Relaxed structures: Pm-3m ScPd3(111) on Fm-3m Cu(111)

3 cells of ScPd3(111) on 16 of Cu(111), with [11-2] along [10-1]; the film is strained by +3.9% and +3.9% in the plane and −2.6% along its normal. The learned potential PET-MAD placed the film on the substrate, for up to three pairs of terminations. DFT then relaxed up to 6 Å on each side of the interface, with the rest of the substrate held and the rest of the film rigid, and the same atoms of each slab alone.

The interface (96 Cu, 54 Pd and 18 Sc atoms), relaxed in r2SCAN+rVV10:
168
Lattice="10.0957 0 0 -5.0479 8.7432 0 0 0 38.4" pbc="T T F"
Cu 1.262 0.724 7.443
Cu 3.787 0.724 7.443
Cu 6.31 0.724 7.443
Cu 8.834 0.724 7.443
Cu 0.001 2.909 7.443
Cu 2.524 2.909 7.443
Cu 5.048 2.909 7.443
Cu 7.572 2.909 7.443
Cu -1.261 5.095 7.443
Cu 1.262 5.095 7.443
Cu 3.786 5.095 7.443
Cu 6.31 5.095 7.443
Cu -2.523 7.281 7.443
Cu 0.001 7.281 7.443
Cu 2.525 7.281 7.443
Cu 5.048 7.281 7.443
Cu 0 1.452 9.471
Cu 2.524 1.452 9.471
Cu 5.048 1.452 9.471
Cu 7.572 1.452 9.471
Cu -1.262 3.638 9.471
Cu 1.262 3.638 9.471
Cu 3.786 3.638 9.471
Cu 6.31 3.638 9.471
Cu -2.524 5.824 9.471
Cu 0 5.824 9.471
Cu 2.524 5.824 9.471
Cu 5.048 5.824 9.471
Cu -3.786 8.009 9.471
Cu -1.262 8.009 9.471
Cu 1.262 8.009 9.471
Cu 3.786 8.009 9.471
Cu 0.005 0.002 11.504
Cu 2.529 0.002 11.504
Cu 5.053 0.002 11.504
Cu 7.577 0.002 11.504
Cu -1.257 2.188 11.504
Cu 1.267 2.188 11.504
Cu 3.791 2.188 11.504
Cu 6.315 2.188 11.504
Cu -2.519 4.374 11.504
Cu 0.005 4.374 11.504
Cu 2.529 4.374 11.504
Cu 5.053 4.374 11.504
Cu -3.781 6.559 11.504
Cu -1.257 6.559 11.504
Cu 1.267 6.559 11.504
Cu 3.791 6.559 11.504
Cu 1.27 0.726 13.54
Cu 6.325 0.719 13.541
Cu 5.066 2.917 13.546
Cu -1.254 5.095 13.542
Cu 3.798 5.103 13.54
Cu 3.8 0.729 13.551
Cu 8.849 0.729 13.552
Cu 0.02 2.919 13.553
Cu 2.535 2.913 13.551
Cu 7.582 2.913 13.553
Cu 1.271 5.098 13.555
Cu 6.319 5.101 13.555
Cu -2.502 7.285 13.553
Cu 0.013 7.285 13.559
Cu 2.541 7.289 13.554
Cu 5.062 7.286 13.555
Cu 2.527 1.429 15.587
Cu 5.101 1.45 15.578
Cu 7.583 1.431 15.595
Cu 0.044 1.459 15.598
Cu -1.223 3.628 15.597
Cu 1.312 3.643 15.639
Cu 3.827 3.643 15.579
Cu 6.35 3.642 15.626
Cu -2.49 5.82 15.601
Cu -0.004 5.799 15.6
Cu 2.556 5.824 15.594
Cu 5.052 5.813 15.603
Cu -3.734 8.005 15.595
Cu -1.219 8.024 15.634
Cu 1.299 7.996 15.612
Cu 3.833 8.017 15.625
Cu 3.793 2.151 17.519
Cu 8.815 2.106 17.565
Cu 1.212 6.479 17.569
Cu 6.272 6.533 17.566
Cu 0.114 0.028 17.651
Cu 5.147 0.048 17.663
Cu 1.305 2.233 17.702
Cu 6.327 2.241 17.699
Cu 0.033 4.32 17.712
Cu 5.098 4.343 17.691
Cu -2.411 4.389 17.653
Cu 2.645 4.394 17.679
Cu -1.278 6.602 17.698
Cu 3.772 6.604 17.684
Cu 2.564 8.705 17.7
Cu -2.458 8.733 17.751
Pd 1.596 1.006 19.891
Pd 6.683 1.006 19.878
Pd -0.833 2.58 19.902
Pd 1.593 3.935 19.885
Pd 6.641 3.928 19.876
Pd 4.189 5.39 19.873
Pd -3.315 6.87 19.921
Pd 1.763 6.934 19.892
Pd -0.884 8.263 19.889
Sc 4.193 2.518 20.068
Sc -0.86 5.404 20.118
Sc 4.166 8.322 20.103
Pd 5.011 1.022 22.113
Pd -0.032 1.059 22.135
Pd 2.482 2.486 22.11
Sc 7.541 2.489 22.122
Pd 5.012 3.957 22.135
Pd -2.581 5.386 22.136
Sc 2.493 5.402 22.127
Pd 5.031 6.843 22.12
Pd 0.002 6.883 22.129
Pd -0.01 3.942 22.165
Sc -2.555 8.327 22.161
Pd 2.477 8.343 22.156
Pd 3.341 1.047 24.351
Pd 8.389 1.047 24.351
Sc 0.817 2.504 24.351
Pd 5.865 2.504 24.351
Pd -1.707 3.961 24.351
Pd 3.341 3.961 24.351
Pd 0.817 5.419 24.351
Sc 5.865 5.419 24.351
Pd -1.707 6.876 24.351
Pd 3.341 6.876 24.351
Pd -4.231 8.333 24.351
Sc 0.817 8.333 24.351
Pd 1.658 1.047 26.58
Pd 6.706 1.047 26.58
Pd -0.866 2.504 26.58
Sc 4.182 2.504 26.58
Pd 1.658 3.961 26.58
Pd 6.706 3.961 26.58
Sc -0.866 5.419 26.58
Pd 4.182 5.419 26.58
Pd -3.39 6.876 26.58
Pd 1.658 6.876 26.58
Pd -0.866 8.333 26.58
Sc 4.182 8.333 26.58
Pd -0.028 1.046 28.795
Pd 5.021 1.05 28.794
Pd 2.504 2.506 28.794
Sc 7.541 2.504 28.842
Pd -0.027 3.964 28.794
Pd 5.019 3.961 28.795
Pd -2.544 5.42 28.794
Sc 2.493 5.418 28.842
Pd -0.028 6.875 28.795
Pd 5.021 6.879 28.794
Sc -2.555 8.333 28.842
Pd 2.504 8.334 28.794
Sc 0.817 2.507 30.875
Sc 5.865 5.422 30.875
Sc 0.817 8.336 30.875
Pd 3.321 1.015 30.99
Pd 8.369 1.077 30.991
Pd 5.896 2.506 30.992
Pd -1.727 3.929 30.99
Pd 3.321 3.992 30.991
Pd 0.848 5.421 30.992
Pd 3.321 6.844 30.99
Pd -1.727 6.906 30.991
Pd -4.199 8.335 30.992

The strained slab of Pm-3m ScPd3(111) alone (54 Pd and 18 Sc atoms), relaxed in r2SCAN+rVV10:
72
Lattice="10.0957 0 0 -5.0479 8.7432 0 0 0 25.6" pbc="T T F"
Pd 1.65 1.024 7.278
Pd 6.695 1.057 7.277
Pd -0.908 2.502 7.278
Pd 6.698 3.938 7.278
Pd 1.647 3.971 7.277
Pd 4.14 5.416 7.278
Pd -3.401 6.886 7.277
Pd 1.651 6.853 7.278
Pd -0.908 8.331 7.278
Sc 4.163 2.501 7.398
Sc -0.885 5.415 7.398
Sc 4.163 8.33 7.398
Sc 7.529 2.502 9.44
Sc 2.481 5.416 9.44
Sc -2.567 8.331 9.44
Pd -0.042 1.047 9.461
Pd 5.005 1.045 9.461
Pd 2.481 2.502 9.461
Pd -0.042 3.959 9.461
Pd 5.006 3.961 9.461
Pd -2.567 5.417 9.461
Pd -0.042 6.875 9.461
Pd 5.005 6.874 9.461
Pd 2.481 8.331 9.461
Pd 3.326 1.049 11.685
Pd 8.373 1.049 11.685
Sc 0.802 2.507 11.685
Pd 5.849 2.507 11.685
Pd -1.722 3.964 11.685
Pd 3.326 3.964 11.685
Pd 0.802 5.421 11.685
Sc 5.849 5.421 11.685
Pd -1.722 6.878 11.685
Pd 3.326 6.878 11.685
Pd -4.246 8.335 11.685
Sc 0.802 8.335 11.685
Pd 1.643 1.049 13.914
Pd 6.691 1.049 13.914
Pd -0.881 2.507 13.914
Sc 4.167 2.507 13.914
Pd 1.643 3.964 13.914
Pd 6.691 3.964 13.914
Sc -0.881 5.421 13.914
Pd 4.167 5.421 13.914
Pd -3.405 6.878 13.914
Pd 1.643 6.878 13.914
Pd -0.881 8.335 13.914
Sc 4.167 8.335 13.914
Pd -0.044 1.048 16.129
Pd 5.006 1.052 16.128
Pd 2.489 2.508 16.128
Pd -0.042 3.966 16.128
Pd 5.004 3.963 16.129
Pd -2.559 5.422 16.128
Pd -0.044 6.877 16.129
Pd 5.006 6.881 16.128
Pd 2.489 8.337 16.128
Sc 7.526 2.506 16.175
Sc 2.478 5.421 16.175
Sc -2.57 8.335 16.175
Sc 0.802 2.51 18.208
Sc 5.849 5.424 18.208
Sc 0.802 8.338 18.208
Pd 3.305 1.017 18.323
Pd 8.354 1.08 18.324
Pd 5.881 2.509 18.326
Pd -1.742 3.932 18.323
Pd 3.306 3.994 18.324
Pd 0.833 5.423 18.326
Pd 3.305 6.846 18.323
Pd -1.742 6.909 18.324
Pd -4.215 8.337 18.326
